Relaxed crystal structures

YNi2Be3 (P6/mmm), relaxed in r2SCAN:
{"group": "P6/mmm", "cell": {"a": 4.839, "c": 3.609}, "sites": [["Y", "1a", 0, 0, 0], ["Ni", "2c", "1/3", "2/3", 0], ["Be", "3g", 0.5, 0, 0.5]]}

ZrNi2Al3 (P6/mmm), relaxed in r2SCAN:
{"group": "P6/mmm", "cell": {"a": 5.083, "c": 3.908}, "sites": [["Zr", "1a", 0, 0, 0], ["Ni", "2c", "1/3", "2/3", 0], ["Al", "3g", 0.5, 0, 0.5]]}

ZrNi2Al3 (P6/mmm), relaxed in PBE:
{"group": "P6/mmm", "cell": {"a": 5.119, "c": 3.936}, "sites": [["Zr", "1a", 0, 0, 0], ["Ni", "2c", "1/3", "2/3", 0], ["Al", "3g", 0.5, 0, 0.5]]}

TiNi2Be3 (P6/mmm), no spin, relaxed in r2SCAN:
{"group": "P6/mmm", "cell": {"a": 4.427, "c": 3.637}, "sites": [["Ti", "1a", 0, 0, 0], ["Ni", "2c", "1/3", "2/3", 0], ["Be", "3g", 0.5, 0, 0.5]]}

Ni2Be3Al (P6/mmm), relaxed in r2SCAN:
{"group": "P6/mmm", "cell": {"a": 4.367, "c": 3.654}, "sites": [["Al", "1a", 0, 0, 0], ["Ni", "2c", "1/3", "2/3", 0], ["Be", "3g", 0.5, 0, 0.5]]}

Ni2CuBe3 (P6/mmm), relaxed in r2SCAN:
{"group": "P6/mmm", "cell": {"a": 4.382, "c": 3.548}, "sites": [["Cu", "1a", 0, 0, 0], ["Ni", "2c", "1/3", "2/3", 0], ["Be", "3g", 0.5, 0, 0.5]]}
